Relaxed structures: P63mc MgTe(11-20) on I4/mmm Tb2O2Te(102)

2 cells of MgTe(11-20) on 2 of Tb2O2Te(102), with [1-100] along [010]; the film is strained by −0.7% and −1.2% in the plane and +0.9% along its normal. The learned potential PET-MAD placed the film on the substrate, for up to three pairs of terminations. DFT then relaxed up to 6 Å on each side of the interface, with the rest of the substrate held and the rest of the film rigid, and the same atoms of each slab alone.

The interface (32 Mg, 56 O, 56 Tb and 60 Te atoms), relaxed in r2SCAN+rVV10:
204
Lattice="7.8342 0 0 0 14.6979 0 0 0 53.76" pbc="T T F"
Tb 0 8.597 6.686
Tb 3.917 8.597 6.686
O 1.957 9.524 6.932
O 5.874 9.524 6.932
Te 1.952 6.065 7.04
Te 5.869 6.065 7.04
O 1.959 2.408 7.136
O 5.877 2.408 7.136
Tb 0 3.317 7.679
Tb 3.917 3.317 7.679
Tb 1.959 0.509 8.311
Tb 5.877 0.509 8.311
Te 3.909 12.558 8.689
Te 7.826 12.558 8.689
O 0 1.444 8.795
O 3.917 1.444 8.795
O -0.001 8.83 8.769
O 3.917 8.83 8.769
Tb 1.957 9.795 9.205
Tb 5.875 9.795 9.205
Tb 3.916 6.849 9.835
Tb 7.833 6.849 9.835
Te 1.96 4.132 10.369
Te 5.877 4.132 10.369
O 1.958 7.823 10.374
O 5.875 7.823 10.374
O 1.959 0.498 10.474
O 5.876 0.498 10.474
Tb 3.916 1.386 11.052
Tb 7.833 1.386 11.052
Tb 1.958 13.172 11.448
Tb 5.875 13.172 11.448
O 0 6.765 12.031
O 3.917 6.765 12.031
Te 0 10.439 12.031
Te 3.917 10.439 12.031
O 0 14.114 12.031
O 3.917 14.114 12.031
Tb 1.958 7.693 12.616
Tb 5.876 7.693 12.616
Tb 0 4.793 13.104
Tb 3.917 4.793 13.104
Te 1.958 2.046 13.688
Te 5.876 2.046 13.688
O 1.958 5.721 13.688
O 5.876 5.721 13.688
O 1.958 13.07 13.688
O 5.876 13.07 13.688
Tb 0 13.998 14.273
Tb 3.917 13.998 14.273
Tb 1.958 11.098 14.761
Tb 5.876 11.098 14.761
O 0 4.677 15.345
O 3.917 4.677 15.345
Te 0 8.351 15.345
Te 3.917 8.351 15.345
O 0 12.026 15.345
O 3.917 12.026 15.345
Tb 1.958 5.605 15.93
Tb 5.876 5.605 15.93
Tb 0 2.705 16.418
Tb 3.917 2.705 16.418
O 1.958 3.633 17.003
O 5.876 3.633 17.003
O 1.958 10.982 17.003
O 5.876 10.982 17.003
Te 1.958 14.656 17.003
Te 5.876 14.656 17.003
Tb 0 11.91 17.587
Tb 3.917 11.91 17.587
Tb 1.958 9.01 18.075
Tb 5.876 9.01 18.075
O 0 2.589 18.66
O 3.917 2.589 18.66
Te 0 6.264 18.66
Te 3.917 6.264 18.66
O 0 9.938 18.66
O 3.917 9.938 18.66
Tb 1.958 3.517 19.244
Tb 5.876 3.517 19.244
Tb 0 0.618 19.732
Tb 3.917 0.618 19.732
O 1.958 1.545 20.317
O 5.876 1.545 20.317
O 1.958 8.894 20.317
O 5.876 8.894 20.317
Te 1.958 12.569 20.317
Te 5.876 12.569 20.317
Tb 0 9.822 20.901
Tb 3.917 9.822 20.901
Tb 1.958 6.923 21.39
Tb 5.876 6.923 21.39
O 0 0.501 21.974
O 3.917 0.501 21.974
Te 0 4.176 21.974
Te 3.917 4.176 21.974
O 0 7.85 21.974
O 3.917 7.85 21.974
Tb 1.958 1.429 22.558
Tb 5.876 1.429 22.558
Tb 0 13.228 23.047
Tb 3.917 13.228 23.047
O 1.958 6.806 23.631
O 5.876 6.806 23.631
Te 1.958 10.481 23.631
Te 5.876 10.481 23.631
O 1.958 14.155 23.631
O 5.876 14.155 23.631
Tb 0.001 7.748 24.209
Tb 3.917 7.753 24.224
Tb 5.868 4.828 24.627
Tb 1.984 4.833 24.687
Te 3.883 2.176 25.203
Te 7.825 2.061 25.31
O 0.015 5.737 25.262
O 3.921 5.758 25.254
O 0.001 13.087 25.322
O 3.91 13.083 25.265
Tb 5.86 14.045 25.848
Tb 1.97 14.031 25.886
Tb 3.927 11.11 26.353
Tb 7.796 11.152 26.516
O 5.863 4.752 26.871
O 2.005 4.751 27.007
Te 2.003 8.314 26.996
Te 5.901 8.367 27.001
O 1.997 12.034 26.956
O 5.815 12.107 26.952
Tb 7.823 5.668 27.444
Tb 3.965 5.68 27.473
Tb 5.932 2.762 27.84
Tb 1.923 2.817 28.109
Te 4.051 0.17 28.353
O 7.768 3.712 28.442
Te 0.141 0.034 28.718
O 4.071 3.712 28.717
O 3.972 10.972 28.668
O 7.742 11.395 28.704
Tb 1.958 12.019 29.146
Tb 5.787 12.227 29.145
Mg 3.749 9.103 29.194
Te 4.754 6.652 30.612
Mg 4.174 3.887 30.679
Te 1.392 9.444 30.853
Mg 1.745 0.218 31.14
Te 1.717 2.945 31.193
Te 3.678 12.987 31.611
Mg 2.454 7.296 31.988
Te 5.488 2.703 32.914
Te 5.634 10.119 32.911
Mg 0.471 10.887 33.099
Te 0.125 13.711 33.11
Mg 5.326 14.588 33.124
Mg 5.892 7.465 33.189
Mg 0.255 3.44 33.419
Te 0.46 6.195 33.439
Mg 4.297 3.549 35.346
Te 4.358 6.375 35.31
Mg 4.427 10.943 35.279
Mg 1.577 14.476 35.383
Te 1.743 10.105 35.455
Te 4.238 13.722 35.525
Te 1.697 2.569 35.565
Mg 1.752 7.35 35.609
Te 5.546 2.699 37.742
Mg 0.342 3.597 37.743
Te 0.344 6.373 37.742
Mg 5.554 7.272 37.742
Te 5.546 10.047 37.742
Mg 0.342 10.946 37.743
Te 0.344 13.722 37.742
Mg 5.554 14.621 37.742
Te 1.629 2.699 40.039
Mg 4.259 3.597 40.04
Te 4.262 6.373 40.039
Mg 1.637 7.272 40.039
Te 1.629 10.047 40.039
Mg 4.259 10.946 40.04
Te 4.262 13.722 40.039
Mg 1.637 14.621 40.039
Te 5.546 2.699 42.336
Mg 0.342 3.597 42.337
Te 0.344 6.373 42.336
Mg 5.554 7.272 42.336
Te 5.546 10.047 42.336
Mg 0.342 10.946 42.337
Te 0.344 13.722 42.336
Mg 5.554 14.621 42.336
Te 1.61 2.687 44.629
Te 4.284 6.36 44.63
Te 1.61 10.036 44.629
Te 4.284 13.709 44.63
Mg 4.276 3.551 44.704
Mg 1.617 7.227 44.703
Mg 4.276 10.9 44.704
Mg 1.617 14.576 44.703
Mg 6.013 0.26 46.39
Mg 7.718 3.937 46.395
Mg 6.013 7.609 46.39
Mg 7.718 11.286 46.395
Te 5.377 2.788 47.117
Te 0.522 6.465 47.119
Te 5.377 10.137 47.117
Te 0.522 13.815 47.119

The strained slab of P63mc MgTe(11-20) alone (32 Mg and 32 Te atoms), relaxed in r2SCAN+rVV10:
64
Lattice="7.8342 0 0 0 14.6979 0 0 0 30.24" pbc="T T F"
Te 1.48 2.839 6.891
Te 4.464 6.515 6.889
Te 1.481 10.189 6.892
Te 4.463 13.866 6.887
Mg 2.13 0.32 7.634
Mg 3.811 4 7.633
Mg 2.129 7.669 7.634
Mg 3.809 11.351 7.636
Mg 0.358 3.609 9.289
Mg 5.58 7.284 9.29
Mg 0.357 10.956 9.29
Mg 5.58 14.634 9.289
Te 5.531 2.743 9.402
Te 0.409 6.415 9.402
Te 5.53 10.09 9.403
Te 0.408 13.764 9.4
Te 4.306 6.416 11.65
Te 4.307 13.766 11.649
Te 1.625 2.741 11.654
Mg 4.258 3.635 11.712
Mg 1.671 7.31 11.716
Te 1.626 10.09 11.654
Mg 4.258 10.986 11.713
Mg 1.67 14.658 11.716
Te 5.561 2.719 13.977
Mg 0.357 3.617 13.977
Te 0.36 6.393 13.977
Mg 5.57 7.292 13.977
Te 5.561 10.068 13.977
Mg 0.357 10.966 13.977
Te 0.36 13.742 13.977
Mg 5.57 14.641 13.977
Te 1.644 2.719 16.274
Mg 4.274 3.617 16.274
Te 4.277 6.393 16.274
Mg 1.652 7.292 16.274
Te 1.644 10.068 16.274
Mg 4.274 10.966 16.274
Te 4.277 13.742 16.274
Mg 1.652 14.641 16.274
Te 5.561 2.719 18.571
Mg 0.357 3.617 18.571
Te 0.36 6.393 18.571
Mg 5.57 7.292 18.571
Te 5.561 10.068 18.571
Mg 0.357 10.966 18.571
Te 0.36 13.742 18.571
Mg 5.57 14.641 18.571
Te 1.626 2.707 20.863
Mg 4.292 3.571 20.939
Te 4.299 6.381 20.864
Mg 1.632 7.247 20.938
Te 1.626 10.056 20.863
Mg 4.292 10.92 20.939
Te 4.299 13.73 20.864
Mg 1.632 14.596 20.938
Mg 6.029 0.28 22.625
Mg 7.734 3.957 22.63
Mg 6.029 7.629 22.625
Mg 7.734 11.306 22.63
Te 5.393 2.808 23.352
Te 0.538 6.486 23.353
Te 5.393 10.157 23.352
Te 0.538 13.835 23.353
